Relaxed surfaces of S (P2/c)

Miller indices refer to the conventional cell with roughly a = 8.2 Å, b = 13.0 Å, c = 9.2 Å, beta = 122.5°. A slab's termination, or an adsorbate's site, needn't be the most stable one. Unless it was free, the lattice is the bulk crystal's, which may come from another functional.

A (010) slab (S32), relaxed in r2SCAN+rVV10 with the first 12 atoms held:
32
Lattice="8.3219 0 0 -3.1987 7.4782 0 0 0 25.1906" pbc="T T F"
S 1.136 3.898 10.182
S -1.773 7.32 10.182
S 6.29 1.281 11.176
S 4.594 2.458 11.176
S -0.31 4.584 11.48
S -0.327 6.633 11.48
S 2.896 5.206 12.99
S 4.789 6.011 12.99
S 2.134 1.291 14.033
S 0.428 2.448 14.033
S 5.96 4.897 14.266
S 1.725 6.321 14.266
S 5.465 0.844 6.741
S 5.419 2.895 6.741
S 0.522 5.014 7.114
S -1.159 6.203 7.114
S 6.898 0.187 8.068
S 3.986 3.552 8.068
S 2.337 0.293 8.403
S 0.225 3.446 8.403
S 4.884 4.013 9.856
S 2.801 7.204 9.856
S 7.366 1.592 15.29
S 3.517 2.147 15.29
S 1.614 5.364 16.08
S -2.251 5.854 16.08
S 3.427 1.202 17.112
S -0.866 2.537 17.112
S 4.69 5.023 17.356
S 2.995 6.195 17.356
S 0.343 1.449 18.371
S 2.219 2.291 18.371

A (110) slab (S64), relaxed in r2SCAN+rVV10:
64
Lattice="9.0649 0 0 -4.7034 14.7911 0 0 0 24.8099" pbc="T T F"
S 0.438 7.49 6.845
S 1.515 14.739 6.888
S 4.426 6.064 7.445
S 0.721 5.567 7.527
S 5.874 7.52 7.465
S 1.225 12.807 7.535
S 0.908 0.358 7.634
S -2.325 13.718 7.664
S 5.004 9.318 7.933
S 1.75 2.178 8.081
S 1.318 8.801 8.153
S 5.418 1.255 8.255
S 2.928 12.16 8.486
S -0.94 4.966 8.568
S 4.445 5.077 9.254
S -0.115 9.56 9.421
S 6.913 1.917 9.5
S -2.348 12.796 9.506
S 5.274 9.664 9.943
S 1.428 2.574 10.073
S 2.967 5.865 10.446
S 2.655 12.392 10.51
S -0.643 5.272 10.585
S -0.912 13.648 10.702
S 3.584 9.109 10.967
S 3.134 2.122 11.127
S -1.526 7.043 11.126
S 3.595 14.117 11.101
S 6.889 0.815 11.24
S -0.073 8.501 11.192
S 3.827 7.213 11.734
S 2.896 0.24 11.931
S -2.896 11.365 12.879
S 5.238 4.392 13.076
S 0.073 3.104 13.617
S 2.176 10.79 13.57
S 1.526 4.562 13.684
S 5.931 9.482 13.683
S 0.767 12.279 13.709
S 5.481 2.496 13.843
S -3.792 12.748 14.108
S 0.643 6.332 14.225
S 1.707 14.004 14.3
S 6.098 5.739 14.364
S -1.428 9.031 14.737
S 3.791 1.94 14.867
S 2.152 9.687 15.31
S -2.356 13.6 15.304
S 0.115 2.045 15.389
S 4.62 6.528 15.556
S 0.94 6.638 16.242
S 1.433 14.235 16.324
S 3.647 10.349 16.555
S 7.747 2.803 16.657
S -1.75 9.427 16.729
S 4.061 2.287 16.877
S -2.379 12.678 17.146
S -0.908 11.246 17.175
S 3.191 4.085 17.345
S -0.721 6.037 17.283
S 3.137 13.588 17.275
S 4.639 5.541 17.365
S 2.846 11.657 17.922
S -0.438 4.115 17.965

A (120) slab (S96), relaxed in r2SCAN+rVV10 with the first 49 atoms held:
96
Lattice="9.0649 0 0 -0.3419 18.9783 0 0 0 30.2119" pbc="T T F"
S 4.866 12.821 11.539
S 8.815 11.314 11.603
S 5.116 10.781 11.692
S 2.705 2.429 11.873
S 2.091 6.857 11.907
S 1.214 12.677 12.085
S 8.102 3.474 12.313
S 3.436 9.933 12.501
S 3.57 4.004 12.869
S 5.761 7.231 12.991
S 8.802 9.82 13.028
S 0.333 14.26 13.048
S 5.747 13.708 13.166
S 2.1 5.365 13.33
S 6.189 0.572 13.645
S 7.495 6.43 13.755
S 5.59 17.515 13.823
S 7.237 4.395 13.933
S 1.92 18.58 14.248
S 7.338 10.238 14.412
S 3.686 9.686 14.531
S 4.282 14.125 14.55
S 7.324 16.714 14.587
S 0.792 0.963 14.709
S 0.584 14.012 15.077
S 5.324 1.493 15.265
S 2.805 11.269 15.493
S 1.657 2.538 15.706
S 1.929 17.089 15.671
S 7.968 13.164 15.886
S 8.219 11.125 16.039
S 4.27 12.632 15.975
S 4.453 6.347 16.343
S 0.504 7.854 16.279
S 0.755 5.814 16.431
S 6.794 1.89 16.646
S 7.066 16.44 16.612
S 5.918 7.71 16.824
S 3.399 17.485 17.053
S 8.139 4.966 17.24
S 7.931 18.016 17.608
S 1.399 2.264 17.73
S 4.44 4.853 17.768
S 5.037 9.293 17.787
S 1.385 8.741 17.905
S 6.803 0.398 18.069
S 1.486 14.583 18.384
S 3.133 1.463 18.494
S 2.534 18.407 18.673
S 0.1 17.692 6.66
S 0.376 15.655 6.774
S 4.053 16.326 6.876
S 5.528 17.682 7.326
S 7.761 14.778 7.563
S 5.027 0.285 8.322
S 4.049 14.839 8.301
S 0.972 18.584 8.291
S 1.427 5.542 8.909
S 1.196 3.507 9.098
S 6.646 4.559 9.495
S 8.015 14.506 9.588
S 2.576 15.245 9.672
S 8.594 18.959 9.709
S 2.937 2.71 9.848
S 5.179 5.919 9.959
S 4.939 18.968 10.343
S 0.602 6.469 10.546
S 7.146 16.073 10.589
S 6.642 3.075 10.924
S 6.024 7.498 10.965
S 8.609 17.43 11.095
S 3.232 18.161 11.14
S 3.446 16.121 11.309
S 1.217 12.546 18.513
S 6.47 14.034 18.818
S 3.016 5.28 19.19
S 8.417 4.689 19.261
S -0.081 9.135 19.289
S 2.923 11.743 19.327
S 5.061 15.321 19.585
S 5.331 9.051 19.818
S 6.437 12.282 19.901
S 0.554 15.493 19.974
S 7.558 6.262 20.257
S -0.055 7.643 20.711
S 3.678 8.198 20.68
S 3.933 6.159 20.8
S 5.99 16.65 20.843
S 2.624 11.472 21.343
S 7.945 12.318 21.298
S 1.952 15.91 21.42
S 3.443 13.064 22.351
S 1.944 14.39 22.809
S 5.788 15.978 22.777
S 7.168 12.938 23.095
S 7.492 14.959 23.303

A (100) slab (S64), relaxed in r2SCAN+rVV10 with the first 24 atoms held:
64
Lattice="9.0649 0 0 0 13.1013 0 0 0 28.2135" pbc="T T F"
S 6.794 1.657 11.368
S 2.262 11.444 11.368
S 1.399 2.7 11.846
S 5.932 10.401 11.846
S 3.133 2.7 12.953
S 7.666 10.401 12.953
S 6.803 1.657 13.43
S 2.271 11.444 13.43
S 5.208 5.508 13.665
S 0.675 7.593 13.665
S 8.273 0.384 14.096
S 1.556 5.804 14.146
S 6.089 7.297 14.146
S 3.741 12.717 14.096
S 2.876 1.424 14.548
S 7.408 11.677 14.548
S 0.092 4.514 14.8
S 4.624 8.587 14.8
S 5.458 4.211 15.246
S 0.926 8.891 15.246
S 3.778 4.211 16.418
S 8.31 8.891 16.418
S 0.079 4.514 16.864
S 4.611 8.587 16.864
S 0.453 5.487 6.713
S 4.986 7.615 6.713
S 5.827 5.828 7.264
S 1.295 7.274 7.264
S 4.361 4.587 7.992
S 8.893 8.515 7.992
S 0.724 4.137 8.243
S 5.257 8.965 8.243
S 8.096 4.079 9.398
S 3.564 9.023 9.398
S 4.364 4.675 10.05
S 8.897 8.426 10.05
S 1.661 1.425 10.251
S 6.194 11.676 10.251
S 2.899 5.99 10.649
S 7.432 7.111 10.649
S 5.33 0.384 10.698
S 0.798 12.718 10.698
S 8.32 5.303 11.041
S 3.787 7.798 11.041
S 6.3 1.377 17.101
S 1.767 11.725 17.101
S 7.694 5.809 17.539
S 3.161 7.293 17.539
S 0.88 0.418 17.561
S 5.412 12.684 17.561
S 4.042 5.499 18.003
S 8.574 7.602 18.003
S 2.33 1.701 18.247
S 6.863 11.4 18.247
S 6.047 2.666 18.686
S 1.514 10.435 18.686
S 7.765 2.654 19.814
S 3.232 10.447 19.814
S 2.315 1.701 20.307
S 6.847 11.4 20.307
S 3.793 0.44 20.969
S 8.325 12.662 20.969
S 7.501 1.388 21.413
S 2.969 11.713 21.413

A (12-1) slab (S96), relaxed in r2SCAN+rVV10 with the first 50 atoms held:
96
Lattice="8.3219 0 0 1.9246 19.8832 0 0 0 30.7888" pbc="T T F"
S 3.351 16.134 11.356
S 2.234 10.577 11.728
S 6.076 4.665 11.818
S 1.609 4.278 12.157
S 9.111 11.948 12.251
S 0.428 0.75 12.535
S 2.989 5.746 12.564
S 5.364 12.039 12.564
S 4.796 16.473 12.784
S 2.252 9.036 13.077
S 4.695 4.876 13.327
S 1.684 13.469 13.297
S 4.058 19.762 13.297
S 6.259 13.56 13.61
S 3.514 1.347 13.704
S 7.369 0.96 14.043
S 4.813 14.932 14.134
S 9.912 17 14.33
S 3.697 9.374 14.506
S 7.444 9.673 14.637
S 7.156 7.636 14.707
S 7.486 2.88 14.765
S 8.019 16.395 14.86
S 6.849 18.074 15.086
S 1.395 13.132 15.306
S 8.851 6.751 15.483
S 3.398 1.809 15.703
S 2.227 3.488 15.929
S 2.761 17.003 16.024
S 3.091 12.247 16.082
S 2.802 10.211 16.152
S 6.549 10.509 16.283
S 0.334 2.883 16.459
S 5.433 4.951 16.655
S 2.877 18.923 16.745
S 6.732 18.536 17.085
S 3.988 6.323 17.179
S 6.188 0.121 17.492
S 8.563 6.414 17.492
S 5.551 15.008 17.462
S 7.995 10.848 17.711
S 5.45 3.41 18.005
S 4.882 7.844 18.224
S 7.257 14.137 18.225
S 9.819 19.134 18.254
S 1.136 7.935 18.538
S 8.638 15.605 18.632
S 4.171 15.218 18.971
S 8.012 9.307 19.061
S 6.896 3.749 19.433
S 7.584 16.317 6.792
S 6.057 17.6 7.286
S 5.766 6.35 7.595
S 7.556 14.71 8.067
S 6.813 19.126 8.433
S 7.397 5.467 8.482
S 4.268 6.547 8.987
S 8.736 6.93 9.034
S 4.804 2.707 9.427
S 8.906 15.048 9.581
S 4.289 8.471 9.706
S 4.276 15.311 9.716
S 3.985 13.28 9.775
S 2.921 2.089 9.98
S 1.738 3.759 10.173
S 6.46 18.714 10.418
S 5.667 12.388 10.562
S 8.424 7.411 11.004
S 5.992 2.74 11.102
S 7.266 9.107 11.076
S 7.919 15.811 11.21
S 8.149 17.855 11.226
S 5.337 8.523 11.478
S 4.91 11.36 19.311
S 2.098 2.028 19.563
S 2.328 4.073 19.579
S 2.98 10.776 19.713
S 4.255 17.143 19.687
S 1.822 12.472 19.785
S 4.58 7.495 20.227
S 3.787 1.169 20.37
S 8.508 16.125 20.616
S 7.325 17.795 20.809
S 6.262 6.603 21.014
S 5.97 4.572 21.072
S 5.957 11.412 21.083
S 1.341 4.835 21.208
S 5.443 17.176 21.362
S 1.511 12.953 21.755
S 5.978 13.336 21.802
S 2.849 14.416 22.307
S 3.433 0.758 22.356
S 2.691 5.173 22.722
S 4.48 13.533 23.193
S 4.189 2.283 23.503
S 2.663 3.566 23.997

A (021) slab (S96), relaxed in r2SCAN+rVV10:
96
Lattice="8.1336 0 0 -1.5881 20.145 0 0 0 29.8466" pbc="T T F"
S 6.502 0.767 6.83
S 6.34 8.787 7.037
S 6.314 10.838 7.166
S 0.115 1.685 7.418
S 1.582 0.262 7.596
S -0.035 11.484 7.956
S 5.313 0.464 8.474
S 5.353 7.989 8.652
S 4.938 13.971 8.721
S 6.076 4.097 8.942
S 3.303 12.745 8.943
S 4.012 18.699 9.164
S 4.194 4.683 9.517
S 0.191 19.918 9.583
S 3.046 3.012 9.882
S 3.891 11.076 9.982
S -0.267 11.805 9.973
S -0.915 18.226 9.955
S 6.733 7.464 10.077
S 4.869 15.419 10.173
S 7.328 4.081 10.582
S 5.382 18.77 10.694
S 0.373 10.125 10.961
S 7.484 2.156 11.272
S 6.866 8.987 11.453
S 6.125 14.898 11.723
S 1.962 6.673 11.767
S 3.097 2.595 11.89
S 1.672 14.526 11.946
S 3.438 11.337 11.969
S 1.465 16.565 12.054
S 4.461 1.094 12.237
S 3.693 7.483 12.542
S 6.227 1.941 12.886
S 5.034 5.959 12.884
S 5.13 11.976 12.962
S 3.146 17.354 12.953
S 5.04 14.009 13.227
S 0.599 6.434 13.287
S -0.187 19.677 13.436
S 0.634 13.675 13.505
S 6.377 18.408 13.835
S 0.69 4.498 13.955
S 1.398 9.881 14.206
S -0.494 10.488 14.71
S 1.34 1.075 14.793
S 4.972 5.495 14.881
S -1.062 16.8 14.903
S 2.746 17.678 14.944
S 6.434 8.838 14.966
S 3.767 3.844 15.136
S 1.932 13.258 15.053
S 1.875 4.452 15.64
S 2.582 9.835 15.891
S 3.441 16.07 16.012
S 2.639 0.658 16.342
S 1.872 14.801 16.411
S 6.366 0.324 16.62
S 2.673 7.898 16.56
S 6.276 2.357 16.884
S 6.672 17.123 16.893
S 6.372 8.374 16.962
S 5.18 12.392 16.96
S -0.421 6.85 17.305
S 6.945 13.239 17.61
S 0.22 17.912 17.792
S -0.165 2.996 17.878
S 0.012 19.952 17.901
S 0.176 11.738 17.956
S 1.311 7.66 18.079
S 3.693 19.58 18.123
S 4.54 5.346 18.394
S 3.922 12.176 18.574
S 2.9 4.208 18.886
S 4.437 15.708 19.152
S 4.079 10.251 19.265
S 4.949 19.058 19.674
S 4.673 6.868 19.77
S 3.54 2.528 19.874
S 7.516 3.257 19.865
S 2.599 16.252 19.891
S 0.227 11.321 19.965
S 7.212 9.65 20.33
S 1.494 14.559 20.264
S 5.807 15.778 20.683
S -0.031 1.587 20.904
S 5.33 10.235 20.905
S 6.468 0.362 21.125
S 6.054 6.344 21.195
S 6.094 13.869 21.373
S 3.308 2.849 21.891
S 1.691 14.071 22.251
S 3.158 12.648 22.428
S 5.092 3.495 22.681
S 5.066 5.546 22.81
S 4.904 13.565 23.017

A (11-2) slab (S96), relaxed in r2SCAN+rVV10:
96
Lattice="13.7349 0 0 6.9803 13.8627 0 0 0 25.5413" pbc="T T F"
S 16.575 5.922 6.661
S 8.906 7.35 6.738
S 14.17 12.479 6.83
S 1.503 0.814 6.864
S 8.661 1.575 7.235
S 15.623 9.056 7.319
S 15.905 13.409 7.41
S 15.072 7.081 7.457
S 7.76 13 7.804
S 9.41 5.75 7.925
S 19.442 13.123 7.871
S 8.354 8.909 7.954
S 11.464 5.673 8.064
S 4.024 5.186 8.165
S 9.968 10.161 8.186
S 2.14 2.15 8.291
S 5.643 6.43 8.421
S 13.097 11.995 8.51
S 14.395 3.54 8.607
S 11.625 13.415 8.794
S 8.135 2.326 9.074
S 18.398 9.536 9.125
S 16.341 9.664 9.145
S 6.088 2.532 9.163
S 12.564 8.504 9.462
S 11.607 2.002 9.565
S 18.884 13.838 9.714
S 12.058 6.548 9.825
S 5.238 7.741 9.95
S 10.948 9.689 9.926
S 5.292 0.93 10.172
S 13.288 2.974 10.246
S 7.478 10.862 10.945
S 15.554 5.853 11.063
S 9.719 4.283 11.306
S 15.504 13.265 11.372
S 1.709 0.066 11.49
S 8.655 7.44 11.544
S 9.085 11.922 11.666
S 8.136 5.48 11.862
S 2.398 4.192 12.13
S 4.459 4.141 12.208
S 12.705 11.63 12.234
S 14.766 11.572 12.275
S 15.048 7.336 12.387
S 6.326 10.264 12.543
S 16.652 8.611 12.582
S 18.495 11.591 12.722
S 8.975 0.791 12.82
S 7.409 2.118 12.999
S 10.817 3.77 12.96
S 12.422 5.046 13.154
S 1.03 0.752 13.307
S 12.704 0.809 13.266
S 9.276 8.24 13.334
S 11.337 8.19 13.411
S 5.599 6.901 13.679
S 4.649 0.46 13.875
S 5.079 4.942 13.997
S 12.026 12.315 14.051
S 17.75 8.099 14.236
S 18.946 12.979 14.169
S 11.916 6.529 14.479
S 6.257 1.52 14.596
S 14.182 9.408 15.295
S 8.443 11.452 15.369
S 2.787 2.693 15.615
S 8.497 4.641 15.592
S 15.411 5.834 15.716
S 15.566 12.406 15.828
S 15.863 10.38 15.976
S 14.906 3.878 16.08
S 11.129 2.717 16.397
S 9.072 2.846 16.416
S 7.647 9.85 16.379
S 5.6 10.056 16.467
S 9.09 12.83 16.747
S 13.075 8.842 16.934
S 0.638 0.387 17.032
S 8.092 5.952 17.12
S 11.595 10.232 17.251
S 3.767 2.221 17.355
S 9.711 7.196 17.376
S 16.006 6.709 17.477
S 5.381 3.473 17.587
S 4.325 6.632 17.616
S 15.009 13.122 17.67
S 12.955 13.244 17.738
S 12.398 5.301 18.084
S 18.545 12.836 18.132
S 11.847 3.326 18.223
S 18.809 10.807 18.306
S 12.232 11.568 18.678
S 20.28 13.766 18.711
S 4.829 5.032 18.803
S 10.895 6.46 18.88

A (10-2) slab (S96), relaxed in r2SCAN+rVV10 with the first 36 atoms held:
96
Lattice="13.1013 0 0 0 13.7349 0 0 0 27.8718" pbc="T T F"
S 7.297 5.308 11.331
S 5.804 12.175 11.331
S 12.717 1.902 12.01
S 4.211 4.224 11.989
S 0.384 8.77 12.01
S 8.891 11.092 11.989
S 5.508 5.811 12.2
S 7.593 12.678 12.2
S 8.587 4.691 12.811
S 4.514 11.559 12.811
S 8.587 2.628 12.876
S 4.514 9.495 12.876
S 5.508 1.508 13.487
S 7.593 8.376 13.487
S 4.211 3.094 13.698
S 12.717 5.416 13.677
S 8.891 9.962 13.698
S 0.384 12.284 13.677
S 2.7 6.575 14.256
S 10.401 13.442 14.256
S 7.297 2.011 14.356
S 5.804 8.878 14.356
S 1.424 4.986 14.553
S 11.677 11.854 14.553
S 1.657 1.313 15.088
S 11.444 6.119 15.13
S 11.444 8.18 15.088
S 1.657 12.986 15.13
S 11.677 2.446 15.665
S 1.424 9.313 15.665
S 5.804 5.421 15.862
S 7.297 12.288 15.862
S 10.401 0.857 15.962
S 2.7 7.725 15.962
S 0.384 2.015 16.541
S 12.717 8.883 16.541
S 5.635 5.124 6.786
S 7.466 11.991 6.786
S 8.798 4.131 7.164
S 4.304 10.999 7.164
S 7.49 5.69 7.463
S 5.612 12.558 7.463
S 4.513 4.533 8.401
S 8.588 11.4 8.401
S 4.55 2.477 8.503
S 8.552 9.345 8.503
S 7.698 1.425 8.811
S 5.404 8.293 8.811
S 8.98 3.032 8.888
S 4.121 9.9 8.888
S 0.357 5.358 9.11
S 12.744 12.226 9.11
S 10.375 6.474 9.747
S 2.727 13.342 9.747
S 5.988 1.894 9.848
S 7.113 8.761 9.848
S 11.667 4.898 10.004
S 1.435 11.766 10.004
S 11.458 1.232 10.532
S 1.644 8.1 10.532
S 1.655 6.042 10.55
S 11.446 12.909 10.55
S 1.434 2.333 11.156
S 11.668 9.2 11.156
S 2.706 0.742 11.46
S 10.395 7.61 11.46
S 8.849 4.317 16.623
S 4.252 11.185 16.623
S 7.566 5.918 16.784
S 5.535 12.785 16.784
S 4.453 4.817 17.291
S 8.648 11.684 17.291
S 4.44 2.757 17.385
S 8.662 9.624 17.385
S 7.491 1.654 18.152
S 0.528 5.492 18.176
S 5.611 8.522 18.152
S 12.574 12.36 18.176
S 8.774 3.248 18.369
S 4.327 10.115 18.369
S 10.51 6.591 18.74
S 2.591 13.459 18.74
S 5.66 2.167 18.931
S 7.442 9.034 18.931
S 11.806 5.005 18.983
S 1.295 11.873 18.983
S 11.369 1.326 19.73
S 1.755 6.136 19.691
S 1.733 8.193 19.73
S 11.346 13.003 19.691
S 1.374 2.419 20.29
S 11.727 9.287 20.29
S 2.632 0.809 20.481
S 10.469 7.676 20.481
S 12.684 1.952 21.178
S 0.418 8.819 21.178

A (11-1) slab (S64), relaxed in r2SCAN+rVV10:
64
Lattice="8.3219 0 0 -3.1987 15.0854 0 0 0 27.8448" pbc="T T F"
S -0.998 8.817 6.768
S -1.347 6.979 7.61
S -2.57 14.891 7.665
S -1.723 10.266 8.029
S 0.361 6.362 8.576
S -0.943 14.376 8.814
S 7.425 0.419 8.895
S 3.573 0.872 8.877
S 7.421 2.472 8.964
S -0.177 10.969 9.187
S 2.04 3.553 10.126
S 5.303 5.134 10.186
S 3.939 6.673 10.315
S 3.223 1.938 10.592
S 0.17 6.754 10.583
S 0.109 3.083 10.65
S 4.975 12.098 10.691
S 4.937 8.393 10.821
S 1.838 13.192 10.898
S 1.158 8.504 11.003
S -0.208 10.041 11.016
S 3.081 11.606 11.321
S 5.328 4.091 11.954
S -2.264 12.799 12.295
S -2.338 14.855 12.295
S 6.019 0.819 12.546
S 1.549 14.289 12.606
S 4.723 8.701 12.845
S 6.85 4.783 13.157
S 2.251 5.258 13.345
S 7.726 0.376 13.611
S 6.423 8.024 13.798
S 1.899 3.354 14.047
S 0.596 11.002 14.234
S 6.071 6.12 14.499
S 1.472 6.596 14.688
S 3.599 2.677 15
S 3.574 12.175 15.239
S 2.303 10.559 15.299
S -0.86 11.608 15.55
S -0.934 13.665 15.549
S 2.994 7.287 15.891
S 2.043 14.858 16.524
S 0.208 1.338 16.828
S 7.164 2.874 16.842
S 3.285 13.272 16.947
S 3.385 2.985 17.024
S -0.109 8.295 17.194
S 0.148 14.366 17.153
S -0.17 4.624 17.261
S 5.099 9.44 17.253
S 4.383 4.705 17.53
S 3.018 6.244 17.659
S 6.282 7.825 17.719
S 0.177 0.41 18.658
S 0.901 8.906 18.88
S 0.897 10.959 18.95
S 4.749 10.506 18.968
S -2.256 12.087 19.031
S -0.361 5.016 19.269
S 1.723 1.112 19.816
S 1.347 4.4 20.235
S -0.629 11.573 20.179
S 0.998 2.561 21.077

A (10-1) slab (S64), relaxed in r2SCAN+rVV10:
64
Lattice="8.3219 0 0 0 13.1013 0 0 0 29.1496" pbc="T T F"
S 2.394 5.419 6.926
S 1.472 7.24 7.163
S 2.886 8.631 7.703
S 4.86 11.887 8.058
S 6.343 1.756 8.404
S 7.837 10.385 8.396
S 2.126 4.311 8.635
S 0.997 0.251 8.794
S 4.836 0.551 9.108
S 5.913 10.465 9.116
S 7.978 1.565 9.638
S 0.713 11.501 9.636
S 2.866 8.865 9.744
S 3.808 4.485 9.81
S 8.074 7.191 10.49
S 4.335 7.684 10.57
S 7.22 5.404 11.021
S 3.481 5.939 11.228
S 0.371 4.164 11.763
S 3.372 11.489 11.927
S 2.467 1.582 12.01
S 7.776 8.536 12.017
S 6.563 12.437 12.286
S 5.613 2.552 12.45
S 2.127 12.843 12.848
S 5.071 11.259 13.067
S 1.147 8.574 13.199
S 3.721 2.641 13.251
S 6.681 1.065 13.397
S 0.352 4.211 13.811
S 5.55 5.752 14.324
S 1.77 5.549 14.476
S 4.628 7.552 14.674
S 0.848 7.349 14.825
S 6.045 8.891 15.339
S 8.038 12.037 15.753
S 2.676 10.46 15.899
S 5.25 4.527 15.95
S 1.326 1.842 16.083
S 4.27 0.258 16.301
S 0.784 10.549 16.7
S 8.156 0.664 16.864
S 6.943 4.565 17.133
S 3.931 11.519 17.139
S 3.026 1.613 17.223
S 6.027 8.937 17.386
S 2.917 7.162 17.922
S 7.499 7.698 18.129
S 2.062 5.417 18.579
S 6.645 5.91 18.66
S 2.589 8.616 19.34
S 3.531 4.236 19.406
S 5.684 1.6 19.514
S 6.741 11.536 19.512
S 0.484 2.636 20.034
S 1.561 12.55 20.042
S 5.401 12.85 20.355
S 4.271 8.791 20.514
S 0.054 11.345 20.745
S 6.882 2.716 20.754
S 1.538 1.215 21.091
S 3.511 4.47 21.446
S 4.925 5.862 21.987
S 4.004 7.682 22.223

A (011) slab (S64), relaxed in r2SCAN+rVV10:
64
Lattice="8.1336 0 0 3.2727 15.172 0 0 0 27.6192" pbc="T T F"
S 6.113 0.327 6.799
S 9.449 10.234 7.112
S 6.065 2.229 7.576
S 6.5 8.773 7.671
S 7.532 10.55 7.774
S 8.476 14.195 8.103
S 7.863 2.626 8.489
S 2.551 9.866 8.716
S 2.771 7.838 8.947
S 9.922 13.287 9.24
S 6.496 7.907 9.53
S 7.94 6.442 9.598
S 3.044 3.545 9.94
S 4.654 4.818 10.02
S 3.704 1.642 10.347
S 7.679 2.291 10.509
S 9.642 7.222 10.453
S 5.137 11.872 10.66
S 0.245 0.403 10.909
S 10.06 14.278 11.038
S 8.271 10.988 11.425
S 6.877 12.494 11.574
S 4.663 5.735 11.861
S 3.848 11.166 12.098
S 4.035 9.126 12.195
S 3.374 1.234 12.334
S 7.165 8.277 13.03
S 6.013 4.771 13.084
S 8.32 9.973 13.207
S 1.539 4.291 13.346
S 5.116 1.579 13.384
S 5.287 8.651 13.758
S 4.531 14.238 13.861
S 1.43 6.138 14.235
S 5.007 3.427 14.273
S 9.632 12.916 14.412
S 8.666 2.947 14.536
S 10.787 14.613 14.589
S 3.171 6.483 15.286
S 5.783 13.763 15.424
S 5.97 11.723 15.521
S 1.883 1.983 15.758
S 2.942 10.395 16.045
S 9.68 11.901 16.194
S 7.892 8.612 16.581
S 6.3 7.315 16.71
S 4.681 11.017 16.96
S 7 5.426 17.11
S 5.037 0.495 17.166
S 2.842 6.076 17.272
S 1.891 2.9 17.599
S 3.502 4.172 17.679
S 6.739 1.276 18.021
S 3.322 14.982 18.09
S 8.029 9.603 18.379
S 7.047 15.051 18.672
S 7.267 13.023 18.903
S 6.816 5.091 19.13
S 9.476 8.694 19.516
S 10.42 12.339 19.846
S 3.319 14.116 19.949
S 8.614 5.488 20.043
S 8.502 12.655 20.507
S 8.566 7.39 20.82

A (001) slab (S64), relaxed in r2SCAN+rVV10:
64
Lattice="8.1336 0 0 0 13.1013 0 0 0 29.3865" pbc="T T F"
S 0.761 12.377 7.05
S 7.835 1.01 7.36
S 1.005 2.514 7.862
S 3.223 7.604 8.008
S 6.369 8.73 8.179
S 4.281 4.47 8.495
S 7.43 5.597 8.589
S 0.704 11.227 8.753
S 4.48 8.927 8.956
S 3.013 5.934 9.183
S 7.477 7.489 9.389
S 6.017 4.5 9.602
S 2.438 11.534 9.815
S 1.087 2.694 9.91
S 6.291 0.291 10.599
S 2.73 1.643 10.56
S 5.58 11.534 11.113
S 2.096 12.933 11.281
S 7.144 10.42 11.838
S 5.92 1.593 12.144
S 0.69 5.487 12.111
S 1.932 8.584 12.103
S 3.802 4.284 12.386
S 5.045 7.384 12.374
S 0.622 7.308 13.052
S 1.919 4.244 13.195
S 3.679 8.68 13.196
S 7.624 1.754 13.294
S 4.981 5.621 13.423
S 7.064 10.46 13.894
S 3.968 12.561 14.448
S 0.28 11.87 14.564
S 2.993 1.231 14.822
S 7.439 0.541 14.939
S 4.342 2.642 15.493
S 6.425 7.481 15.964
S 3.782 11.347 16.092
S 7.727 4.421 16.19
S 1.354 8.857 16.191
S 2.651 5.793 16.335
S 6.361 5.717 17.012
S 7.604 8.818 17
S 5.486 11.509 17.242
S 1.341 4.517 17.283
S 2.583 7.614 17.275
S 4.263 2.682 17.548
S 1.177 0.169 18.105
S 5.827 1.568 18.273
S 0.543 11.458 18.826
S 5.116 12.811 18.787
S 2.186 10.408 19.477
S 0.834 1.567 19.572
S 5.389 8.602 19.785
S 3.929 5.612 19.998
S 0.26 7.167 20.204
S 6.926 4.175 20.43
S 2.568 1.875 20.634
S 3.977 7.504 20.798
S 7.125 8.632 20.892
S 5.037 4.372 21.208
S 0.05 5.498 21.378
S 2.268 10.588 21.525
S 3.571 12.091 22.027
S 2.512 0.724 22.337
